Relaxed surfaces of SbAl4Ga3As6 (R3)

Miller indices refer to the conventional cell with roughly a = 10.7 Å, c = 9.9 Å. A slab's termination, or an adsorbate's site, needn't be the most stable one. Unless it was free, the lattice is the bulk crystal's, which may come from another functional.

A (21-34) slab (24 Al, 36 As, 18 Ga and 6 Sb atoms), relaxed in r2SCAN with the first 28 atoms held:
84
Lattice="7.0295 0 0 2.3368 23.194 0 0 0 24.6672" pbc="T T F"
Ga 7.07 12.383 11.2
Al 2.364 5.774 11.322
As 4.68 6.652 11.289
Al 4.707 9.12 11.334
As 2.335 13.25 11.277
Al 2.335 15.726 11.342
As 4.654 16.572 11.295
Ga 4.56 19.025 11.302
Sb 7.028 19.878 11.316
Ga 7.025 22.489 11.293
As 2.371 23.176 11.344
Al 7.103 2.433 11.437
As 2.363 3.306 11.356
As 7.044 9.914 11.351
Ga 5.902 5.755 13.23
As 3.511 0.024 13.32
As 1.167 6.622 13.307
As 3.485 9.944 13.325
Ga 3.391 12.397 13.332
Sb 5.86 13.25 13.346
Ga 5.857 15.862 13.323
Al 3.539 2.492 13.364
As 5.875 3.286 13.381
Al 1.166 9.098 13.372
As 8.232 16.549 13.374
As 3.532 19.872 13.386
Al 3.532 22.34 13.352
Al 8.272 18.999 13.467
Sb 7.185 9.827 6.898
As 2.479 3.209 7.021
As 7.129 19.809 7.017
As 4.73 6.555 7.055
As 2.52 13.208 7.101
As 4.824 16.508 7.126
As 2.478 23.016 7.082
Ga 0.383 2.17 7.606
Al 2.63 5.533 7.745
Ga 4.893 8.869 7.714
Ga 7.394 12.302 7.703
Al 2.723 15.513 7.795
Al 5.043 18.832 7.761
Al 7.352 22.115 7.754
Ga 8.2 19.031 9.105
Ga 3.365 2.48 9.215
Ga 5.808 5.941 9.197
Al 3.516 12.449 9.225
Al 5.845 15.774 9.24
Al 3.464 22.364 9.249
As 3.455 0.017 9.277
Sb 5.834 3.327 9.29
As 1.158 6.639 9.325
Al 1.178 9.109 9.291
As 5.84 13.296 9.266
As 8.19 16.566 9.313
As 3.469 19.894 9.269
As 3.493 9.974 9.36
As 6.999 0.007 15.316
As 2.309 3.323 15.35
Ga 2.206 5.79 15.416
Sb 4.676 6.65 15.376
Ga 4.645 9.267 15.427
As 7.034 9.952 15.399
As 2.324 13.271 15.386
Al 2.323 15.738 15.437
As 4.646 16.605 15.353
As 6.988 19.884 15.391
Ga 7.011 22.367 15.368
Al 7.01 2.49 15.464
Al 4.657 19.067 15.456
Al 7.061 12.412 15.58
Al 1.526 8.865 16.95
Al 3.861 12.215 16.925
Ga 6.179 15.494 16.878
Al 8.506 18.779 16.901
Ga 3.719 22.079 16.935
Ga 3.865 2.366 16.959
Al 6.316 5.524 17.057
As 8.299 16.453 17.547
As 6.044 3.19 17.624
As 1.388 6.538 17.639
As 3.633 9.904 17.593
As 5.961 13.198 17.641
As 3.583 19.755 17.57
Sb 5.996 23.074 17.754

A (14-50) slab (24 Al, 36 As, 18 Ga and 6 Sb atoms), relaxed in r2SCAN with the first 28 atoms held:
84
Lattice="9.948 0 0 3.316 16.399 0 0 0 24.6189" pbc="T T F"
Ga 9.054 4.734 11.198
Al 5.821 2.346 11.279
As 3.356 2.353 11.293
As 6.594 4.699 11.312
Ga 2.422 6.916 11.309
As 9.91 7.032 11.282
Sb 3.313 9.371 11.3
Al 5.949 9.371 11.3
As 6.672 11.714 11.312
Al 9.137 11.73 11.312
As 9.988 14.046 11.294
Al 12.453 14.037 11.307
As 13.226 16.382 11.305
Ga 2.422 0.064 11.392
Ga 9.054 15.276 13.227
Ga 9.054 1.059 13.338
As 6.594 1.175 13.311
Al 2.633 3.514 13.329
Sb 9.945 3.514 13.329
As 3.356 5.857 13.34
Al 5.821 5.873 13.341
As 6.672 8.189 13.323
Al 9.137 8.181 13.336
As 9.91 10.525 13.334
As 3.356 12.895 13.322
Al 5.821 12.888 13.308
As 6.594 15.241 13.341
Ga 2.422 10.607 13.421
Sb 6.511 4.856 6.872
As 3.275 9.476 7.024
As 6.54 11.789 7.044
As 9.902 14.135 7.042
As 9.755 0.162 7.053
As 3.174 2.503 7.055
As 9.947 7.178 7.085
Ga 2.133 0.405 7.632
Ga 5.515 2.579 7.69
Al 9.011 5.039 7.694
Al 5.589 9.673 7.739
Ga 8.862 12.039 7.724
Al 12.216 14.387 7.719
Al 2.305 7.385 7.762
Ga 2.449 10.553 9.097
Al 9.127 1.165 9.219
Al 2.515 3.481 9.228
Al 9.17 8.178 9.192
Ga 5.786 12.729 9.207
Al 9.281 15.174 9.191
As 6.664 1.146 9.293
As 9.99 3.486 9.264
As 3.327 5.811 9.299
Ga 5.799 5.849 9.259
As 6.695 8.165 9.286
As 9.936 10.531 9.287
As 3.316 12.851 9.273
Sb 6.643 15.196 9.262
As 3.37 2.302 15.342
As 6.621 4.665 15.348
As 9.979 7.019 15.349
As 6.636 11.676 15.316
Al 5.838 2.317 15.417
Al 2.501 6.984 15.395
As 3.323 9.327 15.353
Ga 5.801 9.35 15.373
Ga 9.097 11.57 15.432
Sb 9.974 14.031 15.365
Al 12.613 14.007 15.441
As 3.357 16.366 15.358
Al 5.829 16.388 15.422
Ga 9.085 4.712 15.525
Al 8.876 1.498 16.882
Ga 2.211 3.812 16.86
Ga 5.486 6.099 16.939
Al 2.308 10.877 16.899
Al 5.62 13.209 16.898
Al 9.013 8.543 16.961
Ga 8.816 15.663 17.003
As 3.153 5.935 17.536
As 6.552 1.369 17.572
As 9.858 3.605 17.601
As 9.935 10.672 17.585
As 3.319 12.97 17.575
As 6.485 15.381 17.579
Sb 6.503 8.363 17.769

A (01-12) slab (12 Al, 18 As, 9 Ga and 3 Sb atoms), relaxed in r2SCAN with the first 16 atoms held:
42
Lattice="7.0295 0 0 0 10.7357 0 0 0 27.1372" pbc="T T F"
Al 4.707 0.784 11.226
Sb 5.86 5.368 11.526
Ga 3.391 4.573 11.836
As 4.68 9.218 12.118
Al 2.364 8.417 12.479
As 3.485 2.3 12.757
Al 1.166 1.535 13.12
As 2.363 6.146 13.444
Al 0.074 5.368 13.85
As 1.167 9.954 13.997
Ga 5.902 9.121 14.253
As 0.034 3.065 14.69
Ga 4.688 2.409 14.903
As 5.875 6.893 15.326
Al 3.539 6.152 15.611
Sb 4.691 0 15.912
Sb 6.847 0.724 7.01
As 6.124 3.284 7.513
Ga 4.899 10.044 7.994
As 4.846 7.635 8.14
Al 3.98 3.041 8.561
As 3.364 0.784 9.125
Al 2.73 7.024 9.122
Al 1.029 0.068 9.36
As 2.357 4.618 9.53
Ga 7.01 3.705 9.801
As 1.148 8.484 10.238
Ga 5.797 7.755 10.46
As 0.001 1.545 10.983
Ga 2.196 9.892 16.194
As 3.499 3.866 16.513
Al 1.141 3.158 16.916
As 2.274 7.605 17.126
Al 6.95 6.853 17.59
As 1.14 0.813 17.71
Ga 5.09 3.446 18.356
Al 5.974 10.668 18.386
As 0.129 4.611 18.594
Ga 3.746 8.664 18.791
Al 3.051 0.326 19.096
As 6.047 8.366 19.291
As 4.888 1.612 19.898

A (11-23) slab (16 Al, 24 As, 12 Ga and 4 Sb atoms), relaxed in r2SCAN with the first 22 atoms held:
56
Lattice="7.0295 0 0 1.1684 16.6901 0 0 0 25.1148" pbc="T T F"
Al 2.364 6.719 10.436
As 2.363 4.274 10.77
Al 7.103 3.417 10.957
Ga 4.688 0.285 11.195
As 7.064 0.973 11.163
Sb 5.86 14.386 11.536
Ga 3.391 13.537 11.626
As 3.485 11.102 11.917
Al 1.166 10.268 12.067
Ga 5.902 6.932 12.333
As 1.167 7.803 12.304
As 5.875 4.5 12.782
Al 3.539 3.71 12.863
As 3.511 1.255 13.118
Al 1.195 0.387 13.257
As 2.363 14.632 13.591
Al 7.103 13.775 13.778
Ga 4.688 10.644 14.016
As 7.064 11.332 13.984
Ga 2.223 7.206 14.447
Sb 4.691 8.054 14.357
As 2.317 4.771 14.738
As 6.969 0.648 7.105
As 5.94 13.763 7.312
As 3.637 10.531 7.807
Al 6.249 16.142 7.762
As 1.383 7.228 8.23
Al 3.86 12.913 8.177
Sb 6.198 3.786 8.378
Al 1.564 9.589 8.608
Ga 6.248 6.37 8.91
As 3.396 0.689 9.103
Al 2.169 16.647 9.104
Ga 3.87 3.06 9.24
Ga 7.044 13.26 9.438
As 2.291 14.182 9.528
Al 4.678 10.039 9.97
As 7.021 10.84 9.971
As 4.666 7.595 10.322
Al 7.014 3.956 14.942
As 7.004 1.474 15.117
Ga 4.664 0.689 15.251
As 5.823 14.887 15.598
Al 3.455 14.167 15.726
As 3.337 11.666 15.85
Al 1.061 10.508 16.094
Al 6.327 7.119 16.174
Ga 3.867 4.014 16.444
As 1.402 8.162 16.618
Ga 1.396 0.628 16.865
As 6.045 4.883 17.017
Al 7.407 14.057 17.193
Ga 5.168 11.497 17.263
Sb 3.685 1.657 17.561
As 2.458 15.068 17.791
As 7.263 11.781 18.157

A (10-11) slab (16 Al, 24 As, 12 Ga and 4 Sb atoms), relaxed in r2SCAN with the first 20 atoms held:
56
Lattice="7.0295 0 0 2.3368 13.8635 0 0 0 28.1157" pbc="T T F"
Al 1.166 5.72 11.999
Al 2.335 12.652 11.999
As 3.485 6.543 12.202
As 4.654 13.474 12.202
Ga 2.223 1.954 12.927
Ga 3.391 8.885 12.927
Sb 4.691 2.765 13.19
Sb 5.86 9.697 13.19
Ga 4.688 5.269 13.933
Ga 5.857 12.201 13.933
As 7.064 5.911 14.183
As 8.232 12.843 14.183
Al 5.935 1.295 14.989
Al 7.103 8.227 14.989
As 1.195 2.154 15.168
As 2.363 9.086 15.168
Al 1.195 4.523 15.857
Al 2.364 11.455 15.857
As 3.511 5.372 16.084
As 4.68 12.304 16.084
As 1.423 4.564 7.215
Ga 6.565 3.291 7.94
As 2.54 0.738 8.16
As 3.65 7.702 8.204
Al 0.221 0.941 8.56
Al 1.558 6.544 8.553
Al 2.46 3.085 8.942
As 5.945 10.906 9.052
As 4.71 4.015 9.32
Al 3.892 9.736 9.467
Al 4.69 6.383 9.989
Al 5.756 13.203 9.961
As 5.802 0.115 10.321
As 7.028 7.132 10.326
Ga 7.011 9.574 10.8
Ga 5.909 2.559 10.92
As 1.22 3.368 11.18
As 2.299 10.311 11.232
Al 2.333 0.776 16.795
Al 3.486 7.707 16.901
As 4.654 1.57 17.014
As 5.831 8.519 17.116
Ga 4.636 3.908 17.777
Ga 5.845 10.92 17.801
As 7.034 4.775 18.047
As 8.153 11.774 18.035
Al 7.424 7.187 18.318
Al 5.656 0.3 18.816
As 0.994 0.987 18.914
As 2.515 7.844 19.194
Ga 1.528 3.308 19.269
Ga 2.587 10.276 19.255
Ga 4.953 13.595 20.168
Sb 4.871 10.987 20.319
Sb 3.852 3.618 20.365
As 4.491 1.039 20.897
